Relaxed structures: MnCo4Ga3

In MnCo4Ga3, every Co atom was replaced by Fe, Ni or Ru. Each began in the structure of MnCo4Ga3, and the atoms and the lattice relaxed within its symmetry.

MnCo4Ga3 (R-3m), spin-polarized, relaxed in HSE03 (doubtful):
{"group": "R-3m", "cell": {"a": 4.244, "c": 20.55}, "sites": [["Co", "6c", 0, 0, 0.1283], ["Co", "6c", 0, 0, 0.3788], ["Ga", "3b", 0, 0, 0.5], ["Ga", "6c", 0, 0, 0.2589], ["Mn", "3a", 0, 0, 0]]}

MnNi4Ga3 (R-3m), spin-polarized, relaxed in PBEsol:
{"group": "R-3m", "cell": {"a": 4.046, "c": 19.947}, "sites": [["Ga", "3b", 0, 0, 0.5], ["Ga", "6c", 0, 0, 0.2542], ["Mn", "3a", 0, 0, 0], ["Ni", "6c", 0, 0, 0.127], ["Ni", "6c", 0, 0, 0.3768]]}

MnNi4Ga3 (R-3m), spin-polarized, relaxed in r2SCAN+rVV10:
{"group": "R-3m", "cell": {"a": 4.056, "c": 19.963}, "sites": [["Ga", "3b", 0, 0, 0.5], ["Ga", "6c", 0, 0, 0.2533], ["Mn", "3a", 0, 0, 0], ["Ni", "6c", 0, 0, 0.1274], ["Ni", "6c", 0, 0, 0.3772]]}

MnNi4Ga3 (R-3m), spin-polarized, relaxed in HSE03:
{"group": "R-3m", "cell": {"a": 4.104, "c": 20.107}, "sites": [["Ga", "3b", 0, 0, 0.5], ["Ga", "6c", 0, 0, 0.2527], ["Mn", "3a", 0, 0, 0], ["Ni", "6c", 0, 0, 0.1282], ["Ni", "6c", 0, 0, 0.3775]]}

MnRu4Ga3 (R-3m), spin-polarized, not the ground state, relaxed in PBEsol:
{"group": "R-3m", "cell": {"a": 4.205, "c": 20.624}, "sites": [["Ga", "3b", 0, 0, 0.5], ["Ga", "6c", 0, 0, 0.2517], ["Mn", "3a", 0, 0, 0], ["Ru", "6c", 0, 0, 0.1239], ["Ru", "6c", 0, 0, 0.3742]]}

MnRu4Ga3 (R-3m), spin-polarized, not the ground state, relaxed in r2SCAN+rVV10:
{"group": "R-3m", "cell": {"a": 4.22, "c": 20.665}, "sites": [["Ga", "3b", 0, 0, 0.5], ["Ga", "6c", 0, 0, 0.2517], ["Mn", "3a", 0, 0, 0], ["Ru", "6c", 0, 0, 0.1245], ["Ru", "6c", 0, 0, 0.3746]]}

MnRu4Ga3 (R-3m), spin-polarized, not the ground state, relaxed in HSE06:
{"group": "R-3m", "cell": {"a": 4.242, "c": 20.747}, "sites": [["Ga", "3b", 0, 0, 0.5], ["Ga", "6c", 0, 0, 0.2525], ["Mn", "3a", 0, 0, 0], ["Ru", "6c", 0, 0, 0.1255], ["Ru", "6c", 0, 0, 0.3755]]}

MnRu4Ga3 (R-3m), held on the lattice of MnCo4Ga3, spin-polarized, relaxed in r2SCAN:
{"group": "R-3m", "cell": {"a": 4.034, "c": 19.807}, "sites": [["Ga", "3b", 0, 0, 0.5], ["Ga", "6c", 0, 0, 0.2509], ["Mn", "3a", 0, 0, 0], ["Ru", "6c", 0, 0, 0.1242], ["Ru", "6c", 0, 0, 0.3744]]}

MnRu4Ga3 (R-3m), held on the lattice of MnCo4Ga3, spin-polarized, relaxed in PBEsol:
{"group": "R-3m", "cell": {"a": 4.002, "c": 19.646}, "sites": [["Ga", "3b", 0, 0, 0.5], ["Ga", "6c", 0, 0, 0.2509], ["Mn", "3a", 0, 0, 0], ["Ru", "6c", 0, 0, 0.1241], ["Ru", "6c", 0, 0, 0.3743]]}

MnRu4Ga3 (R-3m), held on the lattice of MnCo4Ga3, spin-polarized, relaxed in r2SCAN+rVV10:
{"group": "R-3m", "cell": {"a": 4.021, "c": 19.74}, "sites": [["Ga", "3b", 0, 0, 0.5], ["Ga", "6c", 0, 0, 0.2509], ["Mn", "3a", 0, 0, 0], ["Ru", "6c", 0, 0, 0.1242], ["Ru", "6c", 0, 0, 0.3744]]}

MnRu4Ga3 (R-3m), held on the lattice of MnCo4Ga3, spin-polarized, relaxed in HSE03:
{"group": "R-3m", "cell": {"a": 4.242, "c": 20.553}, "sites": [["Ga", "3b", 0, 0, 0.5], ["Ga", "6c", 0, 0, 0.2522], ["Mn", "3a", 0, 0, 0], ["Ru", "6c", 0, 0, 0.1253], ["Ru", "6c", 0, 0, 0.3755]]}
